Relaxed surfaces of CoGaPt2 (I4/mmm)

Miller indices refer to the conventional cell with roughly a = 3.9 Å, c = 7.2 Å. A slab's termination, or an adsorbate's site, needn't be the most stable one. Unless it was free, the lattice is the bulk crystal's, which may come from another functional.

A (112) slab (5 Co, 5 Ga and 10 Pt atoms, net moment 12 μB), relaxed in r2SCAN:
20
Lattice="4.5627 0 0 0 5.5509 0 0 0 23.0317" pbc="T T F"
Ga 1.832 0 7.021
Co 1.842 2.775 7.067
Pt 4.158 1.393 7.177
Pt 4.158 4.158 7.177
Co 4.537 0 9.331
Pt 2.248 1.384 9.302
Ga 4.532 2.775 9.323
Pt 2.248 4.167 9.302
Ga 2.874 0 11.516
Pt 0.593 1.392 11.516
Co 2.874 2.775 11.516
Pt 0.593 4.159 11.516
Co 1.212 0 13.7
Pt 3.501 1.384 13.73
Ga 1.216 2.775 13.709
Pt 3.501 4.167 13.73
Pt 1.591 1.393 15.854
Pt 1.591 4.158 15.854
Ga 3.917 0 16.011
Co 3.907 2.775 15.965

A (213) slab (16 Co, 16 Ga and 32 Pt atoms, net moment 36.9 μB), relaxed in r2SCAN:
64
Lattice="4.5627 0 0 -1.1862 17.2257 0 0 0 25.5781" pbc="T T F"
Ga 1.828 16.851 7.262
Pt 0.772 0.784 7.584
Pt 2.515 9.488 7.741
Co 0.214 10.733 7.819
Co 3 2.155 7.883
Pt 0.726 3.451 8.25
Pt 2.496 12.126 8.203
Ga 0.137 13.415 8.416
Ga 2.951 4.788 8.468
Pt 2.403 14.786 8.794
Pt 0.693 6.105 8.925
Co 2.911 7.374 9.115
Co 0.1 16.008 9.062
Pt 0.546 8.764 9.5
Pt 3.579 0.201 9.713
Ga 1.249 1.576 9.969
Ga 2.908 10.172 10.038
Pt 0.623 11.51 10.299
Pt 3.497 2.89 10.374
Co 2.898 12.873 10.636
Co 1.214 4.25 10.661
Pt 0.579 14.201 10.941
Pt 3.475 5.566 11.062
Ga 1.212 6.949 11.332
Ga 2.857 15.505 11.358
Pt 3.501 8.241 11.739
Pt 0.512 16.885 11.669
Co 1.22 9.577 12.004
Co 3.999 0.978 12.197
Pt 3.517 10.934 12.44
Pt 1.726 2.335 12.451
Ga 1.226 12.295 12.74
Ga 4.021 3.67 12.838
Pt 1.73 5.031 13.138
Pt 3.521 13.63 13.127
Co 1.248 14.986 13.381
Co 4.027 6.387 13.574
Pt 1.746 7.724 13.839
Pt -1.014 16.305 13.909
Ga 2.39 0.46 14.22
Ga -0.527 9.016 14.246
Pt 1.772 10.399 14.517
Pt 0.105 1.764 14.637
Co 2.349 3.092 14.942
Co -0.53 11.714 14.917
Pt 1.75 13.075 15.204
Pt 0.061 4.455 15.279
Ga 2.339 5.793 15.54
Ga -0.565 14.389 15.609
Pt 1.668 15.764 15.865
Pt 0.139 7.201 16.078
Co 2.336 8.591 16.463
Co -0.602 17.183 16.516
Pt -0.008 9.859 16.654
Pt 2.844 1.179 16.784
Ga 2.296 11.176 17.11
Ga 0.547 2.549 17.162
Pt -0.042 12.513 17.329
Pt 2.751 3.839 17.375
Co 2.247 13.81 17.695
Co 0.47 5.231 17.759
Pt 2.732 6.477 17.837
Pt -0.088 15.18 17.995
Ga 2.233 16.339 18.317

A (110) slab (8 Co, 8 Ga and 16 Pt atoms, net moment 18.9 μB), relaxed in r2SCAN:
32
Lattice="5.5509 0 0 0 7.2431 0 0 0 25.3218" pbc="T T F"
Ga 0 3.622 7.222
Co 2.775 3.622 7.177
Pt 1.408 1.943 8.517
Pt 4.143 1.943 8.517
Pt 1.408 5.3 8.517
Pt 4.143 5.3 8.517
Ga 0 0 9.537
Co 2.775 0 9.603
Co 0 3.622 10.013
Ga 2.775 3.622 9.982
Pt 1.381 1.614 11.278
Pt 4.17 1.614 11.278
Pt 1.381 5.629 11.278
Pt 4.17 5.629 11.278
Ga 0 3.622 12.524
Co 2.775 3.622 12.457
Ga 2.775 0 12.798
Co 0 0 12.865
Pt 1.395 2.007 14.044
Pt 4.156 2.007 14.044
Pt 1.395 5.236 14.044
Pt 4.156 5.236 14.044
Ga 0 0 15.34
Co 2.775 0 15.309
Co 0 3.622 15.719
Ga 2.775 3.622 15.784
Pt 1.368 1.679 16.805
Pt 4.183 1.679 16.805
Pt 1.368 5.564 16.805
Pt 4.183 5.564 16.805
Co 0 0 18.145
Ga 2.775 0 18.1

A (111) slab (8 Co, 8 Ga and 16 Pt atoms, net moment 19 μB), relaxed in r2SCAN with the first 12 atoms held:
32
Lattice="5.5509 0 0 -2.7754 7.7566 0 0 0 23.9388" pbc="T T F"
Co 0 2.389 10.35
Ga 2.775 2.389 10.35
Pt 1.388 0.201 10.998
Pt 4.163 0.201 10.998
Ga 0 5.77 11.645
Co 2.775 5.77 11.645
Pt 1.388 3.583 12.293
Pt 4.163 3.583 12.293
Ga 0 1.396 12.941
Co 2.775 1.396 12.941
Pt -1.388 6.965 13.589
Pt 1.388 6.965 13.589
Pt -1.377 5.498 7.225
Pt 1.377 5.498 7.225
Ga 0 3.334 7.639
Co 2.775 3.427 7.784
Pt 1.409 1.346 8.417
Pt 4.141 1.346 8.417
Ga 2.775 6.951 8.848
Co 0 6.838 8.987
Pt -1.386 4.614 9.755
Pt 1.386 4.614 9.755
Co 0 4.754 14.23
Ga 2.775 4.751 14.198
Pt 1.387 2.478 14.96
Pt 4.164 2.478 14.96
Co 0 0.357 15.573
Ga 2.775 0.353 15.6
Pt -1.402 5.949 16.142
Pt 1.402 5.949 16.142
Ga 0 3.881 16.668
Co 2.775 3.867 16.657
